Relaxed structures from a DFT study of a neutral C atom on Ge's site in H-covered Ge(001)-2×1

They can include metastable forms and reference structures, such as a clean host or a free molecule. Learned potentials proposed many of the starting structures, and made any amorphous part.

A slab (CGe111H24), relaxed in r2SCAN+rVV10 with the first 32 atoms held:
136
Lattice="11.3144 0 0 0 11.3144 0 0 0 32.5" pbc="T T F"
H 3.415 0.586 6
H 9.072 0.586 6
H 5.071 2.242 6
H 10.728 2.242 6
H 0.586 3.415 6
H 6.244 3.415 6
H 2.242 5.071 6
H 7.899 5.071 6
H 3.415 6.244 6
H 9.072 6.244 6
H 5.071 7.899 6
H 10.728 7.899 6
H 0.586 9.072 6
H 6.244 9.072 6
H 2.242 10.728 6
H 7.899 10.728 6
Ge 4.243 1.414 7
Ge 9.9 1.414 7
Ge 1.414 4.243 7
Ge 7.072 4.243 7
Ge 4.243 7.072 7
Ge 9.9 7.072 7
Ge 1.414 9.9 7
Ge 7.072 9.9 7
Ge 0 0 8.414
Ge 5.657 0 8.414
Ge 2.829 2.829 8.414
Ge 8.486 2.829 8.414
Ge 0 5.657 8.414
Ge 5.657 5.657 8.414
Ge 2.829 8.486 8.414
Ge 8.486 8.486 8.414
Ge 1.414 1.414 9.817
Ge 7.071 1.415 9.826
Ge 4.243 4.243 9.824
Ge 9.9 4.243 9.817
Ge 1.415 7.071 9.826
Ge 7.072 7.072 9.816
Ge 4.243 9.9 9.817
Ge 9.9 9.9 9.825
Ge 2.828 0 11.225
Ge 8.486 -0.001 11.24
Ge 0 2.828 11.225
Ge 5.656 2.83 11.24
Ge 2.83 5.656 11.24
Ge 8.485 5.658 11.223
Ge -0.001 8.486 11.24
Ge 5.658 8.486 11.223
Ge 4.236 1.409 12.644
Ge 9.906 1.42 12.645
Ge 1.408 4.236 12.644
Ge 7.077 4.253 12.644
Ge 4.253 7.077 12.644
Ge 9.893 7.065 12.644
Ge 1.42 9.906 12.645
Ge 7.065 9.893 12.643
Ge 0.008 0.008 14.058
Ge 2.819 2.819 14.058
Ge 8.493 2.84 14.053
Ge 11.305 5.648 14.054
Ge 5.669 5.669 14.063
Ge 2.84 8.493 14.053
Ge 8.474 8.474 14.057
Ge 5.648 11.306 14.054
Ge 7.069 1.418 15.438
Ge 4.243 4.244 15.443
Ge 1.418 7.07 15.438
Ge 9.897 9.897 15.441
Ge 1.414 1.414 15.499
Ge 9.899 4.243 15.492
Ge 7.074 7.074 15.509
Ge 4.243 9.899 15.492
Ge 8.484 0.004 16.836
Ge 5.655 2.827 16.844
Ge 2.827 5.656 16.845
Ge 0.004 8.484 16.836
Ge 11.309 2.83 16.919
Ge 8.494 5.653 16.929
Ge 5.653 8.494 16.928
Ge 2.83 11.309 16.919
Ge 4.267 1.44 18.294
Ge 9.87 1.381 18.292
Ge 7.045 4.207 18.297
Ge 1.44 4.267 18.294
Ge 4.207 7.045 18.297
Ge 9.951 7.096 18.297
Ge 1.38 9.87 18.292
Ge 7.096 9.951 18.297
Ge 5.692 0.059 19.728
Ge 2.849 2.85 19.705
Ge 8.443 2.772 19.712
Ge 5.617 5.617 19.697
Ge 0.059 5.692 19.728
Ge 2.771 8.443 19.712
Ge 8.543 8.543 19.674
Ge 11.281 11.281 19.71
Ge 7.09 7.091 20.949
Ge 1.406 1.406 21.038
Ge 9.912 4.216 20.994
Ge 4.216 9.913 20.994
Ge 4.228 4.228 21.203
Ge 9.905 9.906 21.223
Ge 7.066 1.431 21.278
Ge 1.431 7.067 21.278
Ge 8.501 5.667 22.301
Ge 5.667 8.501 22.3
Ge 11.305 2.826 22.407
Ge 2.826 11.305 22.407
Ge 5.64 2.887 22.715
Ge 2.887 5.64 22.715
Ge 11.294 8.491 22.702
Ge 8.49 11.294 22.702
Ge 7.053 4.576 23.919
Ge 9.764 6.966 23.932
Ge 4.576 7.053 23.919
Ge 6.965 9.764 23.932
Ge 4.156 1.331 23.972
Ge 9.938 1.534 23.985
Ge 1.331 4.157 23.972
Ge 1.534 9.938 23.986
C 6.228 6.228 24.802
Ge 7.677 7.677 25.047
Ge 0.52 0.52 25.233
Ge 2.282 2.282 25.231
Ge 8.909 3.463 25.196
Ge 10.759 5.135 25.2
Ge 3.463 8.909 25.197
Ge 5.134 10.759 25.2
H 5.954 5.955 25.827
H 8.558 3.079 26.647
H 11.122 5.544 26.639
H 7.834 7.835 26.572
H 3.079 8.558 26.647
H 5.544 11.122 26.639
H 0.151 0.151 26.682
H 2.662 2.662 26.673

A slab (CGe111H24), relaxed in r2SCAN+rVV10 with the first 32 atoms held:
136
Lattice="11.3144 0 0 0 11.3144 0 0 0 32.5" pbc="T T F"
H 3.415 0.586 6
H 9.072 0.586 6
H 5.071 2.242 6
H 10.728 2.242 6
H 0.586 3.415 6
H 6.244 3.415 6
H 2.242 5.071 6
H 7.899 5.071 6
H 3.415 6.244 6
H 9.072 6.244 6
H 5.071 7.899 6
H 10.728 7.899 6
H 0.586 9.072 6
H 6.244 9.072 6
H 2.242 10.728 6
H 7.899 10.728 6
Ge 4.243 1.414 7
Ge 9.9 1.414 7
Ge 1.414 4.243 7
Ge 7.072 4.243 7
Ge 4.243 7.072 7
Ge 9.9 7.072 7
Ge 1.414 9.9 7
Ge 7.072 9.9 7
Ge 0 0 8.414
Ge 5.657 0 8.414
Ge 2.829 2.829 8.414
Ge 8.486 2.829 8.414
Ge 0 5.657 8.414
Ge 5.657 5.657 8.414
Ge 2.829 8.486 8.414
Ge 8.486 8.486 8.414
Ge 1.415 1.414 9.817
Ge 7.072 1.415 9.825
Ge 4.244 4.243 9.825
Ge 9.899 4.243 9.817
Ge 1.414 7.072 9.824
Ge 7.071 7.071 9.817
Ge 4.242 9.9 9.817
Ge 9.901 9.9 9.824
Ge 2.829 0.001 11.227
Ge 8.486 -0.001 11.238
Ge -0.001 2.828 11.223
Ge 5.66 2.832 11.241
Ge 2.828 5.658 11.238
Ge 8.483 5.655 11.226
Ge 0.001 8.487 11.239
Ge 5.656 8.485 11.223
Ge 4.24 1.411 12.643
Ge 9.906 1.419 12.643
Ge 1.407 4.237 12.641
Ge 4.248 7.078 12.643
Ge 9.893 7.064 12.64
Ge 1.421 9.906 12.647
Ge 7.065 9.893 12.641
Ge 7.078 4.249 12.655
Ge 0.008 0.01 14.059
Ge 2.822 2.824 14.053
Ge 8.499 2.831 14.063
Ge 11.303 5.647 14.052
Ge 5.66 5.67 14.063
Ge 2.839 8.494 14.059
Ge 8.476 8.475 14.052
Ge 5.652 11.308 14.053
Ge 7.074 1.407 15.449
Ge 4.236 4.246 15.449
Ge 1.41 7.068 15.438
Ge 9.896 9.896 15.438
Ge 1.42 1.418 15.491
Ge 9.907 4.241 15.498
Ge 7.069 7.078 15.498
Ge 4.247 9.906 15.491
Ge 5.654 2.825 16.841
Ge 11.311 8.482 16.837
Ge 2.831 0.003 16.915
Ge 0.02 2.835 16.924
Ge 8.476 5.648 16.911
Ge 2.815 5.661 16.853
Ge 5.663 8.506 16.924
Ge 8.489 11.301 16.853
Ge 4.271 1.443 18.298
Ge 9.893 1.379 18.277
Ge 7.035 4.207 18.293
Ge 1.451 4.272 18.331
Ge 4.208 7.064 18.277
Ge 9.919 7.09 18.275
Ge 1.386 9.872 18.28
Ge 7.1 9.937 18.331
Ge 5.692 0.071 19.743
Ge 8.457 2.766 19.679
Ge 2.899 2.864 19.743
Ge 5.595 5.628 19.679
Ge 0.005 5.698 19.713
Ge 2.791 8.467 19.701
Ge 8.526 8.491 19.713
Ge 11.295 11.277 19.701
Ge 1.434 1.406 21.023
Ge 9.869 4.22 21.001
Ge 7.049 7.041 21.001
Ge 4.234 9.92 21.023
Ge 1.404 7.08 21.197
Ge 9.909 9.89 21.197
Ge 7.094 1.453 21.264
Ge 4.282 4.265 21.264
Ge 2.898 0.069 22.423
Ge 11.29 2.803 22.353
Ge 8.369 5.541 22.39
Ge 5.631 8.461 22.353
Ge 2.772 5.649 22.658
Ge 0.015 8.501 22.65
Ge 8.477 11.258 22.658
Ge 5.91 3.081 22.76
C 7.243 4.415 23.68
Ge 9.889 1.529 23.905
Ge 1.263 4.142 23.94
Ge 9.791 6.963 23.857
Ge 4.357 7.06 23.905
Ge 6.97 9.749 23.94
Ge 4.277 1.448 23.992
Ge 1.528 10.013 23.961
Ge 8.675 3.508 24.842
Ge 6.337 5.846 24.841
Ge 10.627 5.074 25.119
Ge 7.903 7.798 25.119
Ge 0.495 0.589 25.205
Ge 2.3 2.323 25.205
Ge 3.417 8.981 25.205
Ge 5.151 10.786 25.205
H 8.034 3.208 26.211
H 6.037 5.205 26.211
H 10.883 5.358 26.609
H 8.186 8.054 26.609
H 0.136 0.208 26.654
H 2.608 2.735 26.657
H 3.037 8.622 26.654
H 5.563 11.094 26.657

A slab (CGe111H24), relaxed in r2SCAN+rVV10 with the first 32 atoms held:
136
Lattice="11.3144 0 0 0 11.3144 0 0 0 32.5" pbc="T T F"
H 3.415 0.586 6
H 9.072 0.586 6
H 5.071 2.242 6
H 10.728 2.242 6
H 0.586 3.415 6
H 6.244 3.415 6
H 2.242 5.071 6
H 7.899 5.071 6
H 3.415 6.244 6
H 9.072 6.244 6
H 5.071 7.899 6
H 10.728 7.899 6
H 0.586 9.072 6
H 6.244 9.072 6
H 2.242 10.728 6
H 7.899 10.728 6
Ge 4.243 1.414 7
Ge 9.9 1.414 7
Ge 1.414 4.243 7
Ge 7.072 4.243 7
Ge 4.243 7.072 7
Ge 9.9 7.072 7
Ge 1.414 9.9 7
Ge 7.072 9.9 7
Ge 0 0 8.414
Ge 5.657 0 8.414
Ge 2.829 2.829 8.414
Ge 8.486 2.829 8.414
Ge 0 5.657 8.414
Ge 5.657 5.657 8.414
Ge 2.829 8.486 8.414
Ge 8.486 8.486 8.414
Ge 1.414 1.414 9.816
Ge 7.07 1.416 9.827
Ge 4.245 4.241 9.827
Ge 9.9 4.243 9.816
Ge 1.414 7.072 9.826
Ge 7.072 7.071 9.816
Ge 4.243 9.9 9.816
Ge 9.901 9.9 9.826
Ge 2.828 -0.001 11.223
Ge 8.485 0.001 11.238
Ge 0 2.829 11.221
Ge 2.829 5.657 11.237
Ge 8.486 5.658 11.223
Ge 0 8.486 11.243
Ge 5.657 8.486 11.221
Ge 5.657 2.829 11.251
Ge 9.906 1.422 12.64
Ge 1.408 4.236 12.64
Ge 4.25 7.078 12.64
Ge 9.892 7.064 12.646
Ge 1.422 9.908 12.646
Ge 7.064 9.893 12.64
Ge 4.231 1.402 12.651
Ge 7.084 4.255 12.651
Ge 0.007 0.014 14.054
Ge 2.81 2.819 14.059
Ge 8.504 2.839 14.059
Ge 11.307 5.644 14.054
Ge 5.667 5.675 14.059
Ge 2.842 8.493 14.054
Ge 8.472 8.478 14.054
Ge 5.647 11.296 14.059
Ge 7.069 1.417 15.431
Ge 4.245 4.241 15.431
Ge 1.417 7.069 15.433
Ge 9.897 9.903 15.433
Ge 1.4 1.418 15.506
Ge 9.914 4.239 15.507
Ge 7.067 7.086 15.507
Ge 4.247 9.886 15.506
Ge 8.481 0.005 16.83
Ge 5.657 2.829 16.834
Ge 2.833 5.652 16.83
Ge 0 8.486 16.823
Ge 2.829 0.001 16.907
Ge 8.485 5.657 16.907
Ge 0 2.829 16.964
Ge 5.657 8.486 16.964
Ge 4.271 1.442 18.28
Ge 9.829 1.382 18.317
Ge 7.043 4.215 18.281
Ge 1.485 4.275 18.316
Ge 4.21 7 18.317
Ge 9.929 7.101 18.269
Ge 1.384 9.871 18.269
Ge 7.104 9.972 18.317
Ge 5.695 0.098 19.742
Ge 8.387 2.791 19.742
Ge 2.927 2.866 19.742
Ge 5.619 5.559 19.742
Ge 0.043 5.701 19.678
Ge 2.785 8.443 19.678
Ge 8.529 8.529 19.678
Ge 11.271 11.271 19.678
Ge 1.409 1.42 20.956
Ge 9.905 4.237 20.956
Ge 7.066 7.077 20.956
Ge 4.248 9.895 20.956
Ge 1.431 7.055 21.193
Ge 9.884 9.917 21.193
Ge 6.896 1.59 21.376
Ge 4.418 4.068 21.376
Ge 2.886 0.058 22.288
Ge 0 2.829 22.333
Ge 8.428 5.6 22.288
Ge 5.657 8.486 22.333
C 5.657 2.829 22.555
Ge 8.46 0.026 22.661
Ge 2.854 5.632 22.661
Ge 0 8.486 22.663
Ge 4.364 1.536 23.642
Ge 6.95 4.121 23.642
Ge 10.03 1.471 23.915
Ge 1.285 4.187 23.915
Ge 9.757 6.929 23.883
Ge 4.299 7.201 23.915
Ge 7.015 9.771 23.915
Ge 1.557 10.043 23.884
Ge 2.467 2.383 25.034
Ge 8.847 3.274 25.034
Ge 6.103 6.019 25.034
Ge 5.211 10.953 25.034
Ge 0.676 0.618 25.142
Ge 10.638 5.039 25.142
Ge 7.868 7.81 25.142
Ge 3.446 9.162 25.142
H 5.556 0.07 26.472
H 2.898 2.727 26.472
H 8.415 2.93 26.472
H 5.759 5.587 26.472
H 0.364 0.285 26.613
H 10.951 5.372 26.613
H 8.2 8.122 26.613
H 3.114 8.849 26.612

A slab (CGe111H24), relaxed in r2SCAN+rVV10 with the first 32 atoms held:
136
Lattice="11.3144 0 0 0 11.3144 0 0 0 32.5" pbc="T T F"
H 3.415 0.586 6
H 9.072 0.586 6
H 5.071 2.242 6
H 10.728 2.242 6
H 0.586 3.415 6
H 6.244 3.415 6
H 2.242 5.071 6
H 7.899 5.071 6
H 3.415 6.244 6
H 9.072 6.244 6
H 5.071 7.899 6
H 10.728 7.899 6
H 0.586 9.072 6
H 6.244 9.072 6
H 2.242 10.728 6
H 7.899 10.728 6
Ge 4.243 1.414 7
Ge 9.9 1.414 7
Ge 1.414 4.243 7
Ge 7.072 4.243 7
Ge 4.243 7.072 7
Ge 9.9 7.072 7
Ge 1.414 9.9 7
Ge 7.072 9.9 7
Ge 0 0 8.414
Ge 5.657 0 8.414
Ge 2.829 2.829 8.414
Ge 8.486 2.829 8.414
Ge 0 5.657 8.414
Ge 5.657 5.657 8.414
Ge 2.829 8.486 8.414
Ge 8.486 8.486 8.414
Ge 1.415 1.414 9.819
Ge 7.071 1.414 9.823
Ge 4.243 4.243 9.823
Ge 9.897 4.246 9.82
Ge 1.414 7.072 9.823
Ge 7.074 7.069 9.82
Ge 4.243 9.9 9.819
Ge 9.9 9.9 9.823
Ge 2.829 0 11.229
Ge 8.486 0 11.234
Ge 5.656 2.828 11.236
Ge 11.313 2.83 11.223
Ge 2.829 5.657 11.234
Ge 8.486 5.657 11.239
Ge 0.001 8.487 11.236
Ge 5.659 8.484 11.223
Ge 4.239 1.411 12.646
Ge 9.903 1.421 12.639
Ge 1.408 4.24 12.639
Ge 4.249 7.075 12.639
Ge 1.418 9.904 12.646
Ge 7.068 9.894 12.639
Ge 7.069 4.24 12.652
Ge 9.902 7.074 12.652
Ge 0.003 0.012 14.052
Ge 2.817 2.825 14.052
Ge 8.49 2.825 14.061
Ge 0.003 5.653 14.061
Ge 5.654 5.661 14.061
Ge 2.84 8.489 14.052
Ge 8.482 8.489 14.061
Ge 5.654 11.303 14.052
Ge 1.411 1.417 15.483
Ge 7.074 1.394 15.458
Ge 4.223 4.245 15.458
Ge 9.896 4.247 15.479
Ge 1.434 7.069 15.458
Ge 7.076 7.067 15.478
Ge 4.246 9.897 15.483
Ge 9.898 9.92 15.458
Ge 5.648 2.819 16.832
Ge 0.009 8.495 16.832
Ge 2.829 0 16.895
Ge 8.486 0 16.899
Ge 11.307 2.836 16.897
Ge 2.829 5.657 16.899
Ge 8.486 5.657 16.905
Ge 5.665 8.478 16.897
Ge 4.261 1.432 18.279
Ge 9.876 1.441 18.318
Ge 7.037 4.209 18.267
Ge 1.388 4.267 18.318
Ge 4.27 7.048 18.319
Ge 9.934 7.106 18.267
Ge 1.396 9.882 18.279
Ge 7.095 9.873 18.319
Ge 5.686 0.015 19.681
Ge 2.843 2.858 19.681
Ge 8.441 2.86 19.738
Ge 5.689 5.612 19.738
Ge 11.283 5.702 19.738
Ge 2.814 8.457 19.681
Ge 8.531 8.454 19.738
Ge 11.285 11.3 19.681
Ge 1.382 1.446 21.008
Ge 4.275 9.868 21.008
Ge 9.698 4.445 21.147
Ge 7.273 6.87 21.147
Ge 7.068 1.399 21.166
Ge 4.228 4.24 21.166
Ge 1.429 7.075 21.166
Ge 9.903 9.915 21.166
Ge 11.24 2.903 22.35
C 8.486 5.657 22.283
Ge 5.732 8.411 22.35
Ge 2.829 0 22.371
Ge 8.486 0 22.63
Ge 5.701 2.873 22.572
Ge 2.829 5.657 22.63
Ge 11.27 8.442 22.572
Ge 7.338 4.511 23.566
Ge 9.632 6.805 23.567
Ge 4.194 1.365 23.923
Ge 9.977 1.502 23.91
Ge 1.327 4.166 23.909
Ge 4.33 7.149 23.91
Ge 6.994 9.813 23.91
Ge 1.463 9.95 23.923
Ge 8.98 3.421 25.029
Ge 10.722 5.163 25.029
Ge 6.25 6.152 25.03
Ge 7.991 7.894 25.03
Ge 0.528 0.533 25.168
Ge 2.296 2.301 25.168
Ge 3.361 9.014 25.168
Ge 5.129 10.782 25.168
H 8.366 3.173 26.415
H 6.001 5.539 26.416
H 10.97 5.777 26.415
H 8.604 8.142 26.416
H 0.148 0.179 26.617
H 2.649 2.681 26.617
H 3.008 8.634 26.617
H 5.509 11.136 26.617

A slab (CGe111H24), relaxed in r2SCAN+rVV10 with the first 32 atoms held:
136
Lattice="11.3144 0 0 0 11.3144 0 0 0 32.5" pbc="T T F"
H 3.415 0.586 6
H 9.072 0.586 6
H 5.071 2.242 6
H 10.728 2.242 6
H 0.586 3.415 6
H 6.244 3.415 6
H 2.242 5.071 6
H 7.899 5.071 6
H 3.415 6.244 6
H 9.072 6.244 6
H 5.071 7.899 6
H 10.728 7.899 6
H 0.586 9.072 6
H 6.244 9.072 6
H 2.242 10.728 6
H 7.899 10.728 6
Ge 4.243 1.414 7
Ge 9.9 1.414 7
Ge 1.414 4.243 7
Ge 7.072 4.243 7
Ge 4.243 7.072 7
Ge 9.9 7.072 7
Ge 1.414 9.9 7
Ge 7.072 9.9 7
Ge 0 0 8.414
Ge 5.657 0 8.414
Ge 2.829 2.829 8.414
Ge 8.486 2.829 8.414
Ge 0 5.657 8.414
Ge 5.657 5.657 8.414
Ge 2.829 8.486 8.414
Ge 8.486 8.486 8.414
Ge 1.415 1.415 9.816
Ge 7.072 1.414 9.824
Ge 4.243 4.243 9.834
Ge 9.9 4.243 9.814
Ge 1.414 7.072 9.824
Ge 7.071 7.071 9.816
Ge 4.243 9.9 9.814
Ge 9.9 9.9 9.827
Ge 2.83 0 11.22
Ge 8.485 0.001 11.241
Ge 0 2.83 11.22
Ge 5.663 2.823 11.247
Ge 2.823 5.663 11.247
Ge 8.486 5.656 11.22
Ge 0.001 8.484 11.241
Ge 5.656 8.486 11.22
Ge 4.238 1.398 12.647
Ge 9.909 1.424 12.641
Ge 1.398 4.238 12.648
Ge 7.088 4.248 12.648
Ge 4.248 7.088 12.648
Ge 9.891 7.061 12.641
Ge 1.424 9.909 12.641
Ge 7.061 9.891 12.641
Ge 0.013 0.013 14.048
Ge 2.822 2.822 14.045
Ge 5.664 5.664 14.045
Ge 8.473 8.473 14.048
Ge 8.512 2.841 14.067
Ge 11.288 5.645 14.067
Ge 2.841 8.512 14.067
Ge 5.645 11.288 14.067
Ge 7.073 1.412 15.426
Ge 4.243 4.243 15.429
Ge 1.412 7.073 15.426
Ge 9.9 9.9 15.42
Ge 1.42 1.42 15.484
Ge 9.9 4.243 15.543
Ge 7.065 7.066 15.484
Ge 4.243 9.9 15.543
Ge 5.659 2.827 16.823
Ge 2.826 5.659 16.823
Ge 11.312 8.489 16.817
Ge 8.488 11.312 16.817
Ge 2.83 0.049 16.946
Ge 0.049 2.83 16.946
Ge 8.436 5.656 16.946
Ge 5.656 8.437 16.946
Ge 9.878 1.387 18.26
Ge 4.28 1.515 18.335
Ge 6.971 4.206 18.335
Ge 1.515 4.28 18.335
Ge 4.206 6.971 18.335
Ge 9.922 7.099 18.26
Ge 1.387 9.878 18.26
Ge 7.099 9.922 18.26
Ge 5.695 0.036 19.659
Ge 8.45 2.79 19.659
Ge 0.035 5.695 19.659
Ge 2.79 8.45 19.659
Ge 8.495 8.496 19.659
Ge 11.305 11.305 19.659
Ge 3.055 3.056 19.868
Ge 5.43 5.43 19.868
Ge 1.473 1.473 20.945
Ge 7.013 7.013 20.945
Ge 9.9 4.243 20.96
Ge 4.243 9.9 20.96
Ge 7.013 1.473 21.154
C 4.243 4.243 21.159
Ge 1.473 7.013 21.154
Ge 9.9 9.9 21.164
Ge 11.31 2.804 22.306
Ge 8.49 5.681 22.306
Ge 5.681 8.49 22.306
Ge 2.804 11.31 22.306
Ge 5.461 3.025 22.396
Ge 3.025 5.461 22.396
Ge 8.458 0.028 22.605
Ge 0.028 8.458 22.605
Ge 4.131 1.389 23.8
Ge 1.388 4.131 23.8
Ge 7.097 4.355 23.8
Ge 4.355 7.098 23.8
Ge 9.981 1.483 23.874
Ge 9.819 7.002 23.874
Ge 7.002 9.819 23.874
Ge 1.483 9.982 23.874
Ge 0.522 0.522 25.146
Ge 2.281 2.282 25.121
Ge 8.989 3.369 25.053
Ge 10.811 5.116 25.053
Ge 6.204 6.205 25.121
Ge 7.964 7.964 25.146
Ge 3.369 8.989 25.053
Ge 5.116 10.811 25.053
H 8.613 3.044 26.511
H 11.186 5.442 26.511
H 3.044 8.613 26.511
H 5.442 11.187 26.511
H 0.14 0.141 26.586
H 2.677 2.677 26.554
H 5.809 5.809 26.554
H 8.345 8.345 26.586

A slab (CGe111H24), relaxed in r2SCAN+rVV10 with the first 32 atoms held:
136
Lattice="11.3144 0 0 0 11.3144 0 0 0 32.5" pbc="T T F"
H 3.415 0.586 6
H 9.072 0.586 6
H 5.071 2.242 6
H 10.728 2.242 6
H 0.586 3.415 6
H 6.244 3.415 6
H 2.242 5.071 6
H 7.899 5.071 6
H 3.415 6.244 6
H 9.072 6.244 6
H 5.071 7.899 6
H 10.728 7.899 6
H 0.586 9.072 6
H 6.244 9.072 6
H 2.242 10.728 6
H 7.899 10.728 6
Ge 4.243 1.414 7
Ge 9.9 1.414 7
Ge 1.414 4.243 7
Ge 7.072 4.243 7
Ge 4.243 7.072 7
Ge 9.9 7.072 7
Ge 1.414 9.9 7
Ge 7.072 9.9 7
Ge 0 0 8.414
Ge 5.657 0 8.414
Ge 2.829 2.829 8.414
Ge 8.486 2.829 8.414
Ge 0 5.657 8.414
Ge 5.657 5.657 8.414
Ge 2.829 8.486 8.414
Ge 8.486 8.486 8.414
Ge 1.414 1.414 9.82
Ge 7.072 1.414 9.821
Ge 4.244 4.244 9.822
Ge 9.9 4.242 9.817
Ge 1.414 7.071 9.821
Ge 7.072 7.071 9.827
Ge 4.243 9.9 9.817
Ge 9.899 9.899 9.822
Ge 8.484 -0.001 11.233
Ge -0.001 2.83 11.227
Ge 5.659 2.83 11.232
Ge 2.83 5.659 11.233
Ge 8.492 5.651 11.234
Ge -0.001 8.484 11.232
Ge 5.651 8.492 11.234
Ge 2.83 11.313 11.227
Ge 4.242 1.413 12.639
Ge 9.901 1.415 12.639
Ge 1.413 4.242 12.639
Ge 7.078 4.238 12.648
Ge 4.238 7.078 12.648
Ge 9.906 7.065 12.648
Ge 1.416 9.901 12.639
Ge 7.065 9.905 12.648
Ge 0.004 0.004 14.047
Ge 2.825 2.825 14.047
Ge 5.667 5.667 14.046
Ge 8.477 8.476 14.046
Ge 5.653 0.013 14.065
Ge 8.49 2.816 14.065
Ge 0.013 5.653 14.066
Ge 2.816 8.49 14.066
Ge 4.248 4.248 15.435
Ge 9.896 9.895 15.435
Ge 1.415 1.414 15.469
Ge 7.072 1.414 15.496
Ge 9.906 4.237 15.468
Ge 1.414 7.071 15.496
Ge 7.072 7.072 15.481
Ge 4.237 9.906 15.468
Ge 2.826 0.003 16.888
Ge 0.003 2.825 16.888
Ge 5.657 2.877 16.877
Ge 8.495 5.648 16.884
Ge 2.877 5.657 16.877
Ge 5.648 8.495 16.884
Ge 11.266 8.486 16.877
Ge 8.486 11.266 16.877
Ge 4.264 1.444 18.265
Ge 9.879 1.385 18.265
Ge 1.444 4.264 18.265
Ge 7.062 4.286 18.328
Ge 4.286 7.062 18.328
Ge 9.857 7.081 18.328
Ge 1.385 9.879 18.265
Ge 7.081 9.857 18.328
Ge 5.687 0.035 19.665
Ge 8.456 2.794 19.665
Ge 2.888 2.888 19.667
Ge 0.035 5.687 19.665
Ge 2.794 8.456 19.665
Ge 11.255 11.255 19.667
Ge 5.833 5.833 19.84
Ge 8.31 8.31 19.84
Ge 1.414 1.414 20.97
Ge 9.835 4.308 20.962
C 7.071 7.072 20.963
Ge 4.309 9.835 20.962
Ge 7.072 1.414 21.17
Ge 4.305 4.305 21.152
Ge 1.414 7.072 21.17
Ge 9.838 9.838 21.152
Ge 8.283 5.86 22.128
Ge 5.86 8.283 22.128
Ge 11.285 2.858 22.325
Ge 2.858 11.285 22.325
Ge 5.64 2.835 22.599
Ge 2.835 5.64 22.599
Ge 11.308 8.503 22.6
Ge 8.503 11.308 22.6
Ge 7.124 4.407 23.769
Ge 9.736 7.019 23.768
Ge 4.408 7.124 23.769
Ge 7.019 9.736 23.769
Ge 4.163 1.33 23.885
Ge 9.98 1.499 23.886
Ge 1.33 4.163 23.885
Ge 1.499 9.98 23.886
Ge 8.976 3.415 25.025
Ge 10.728 5.167 25.025
Ge 3.415 8.976 25.025
Ge 5.167 10.728 25.024
Ge 2.295 2.295 25.15
Ge 6.19 6.19 25.146
Ge 7.953 7.952 25.146
Ge 0.534 0.534 25.15
H 8.504 3.121 26.46
H 11.022 5.639 26.459
H 3.121 8.503 26.459
H 5.639 11.021 26.459
H 0.156 0.155 26.593
H 2.674 2.674 26.592
H 5.784 5.783 26.572
H 8.359 8.358 26.572
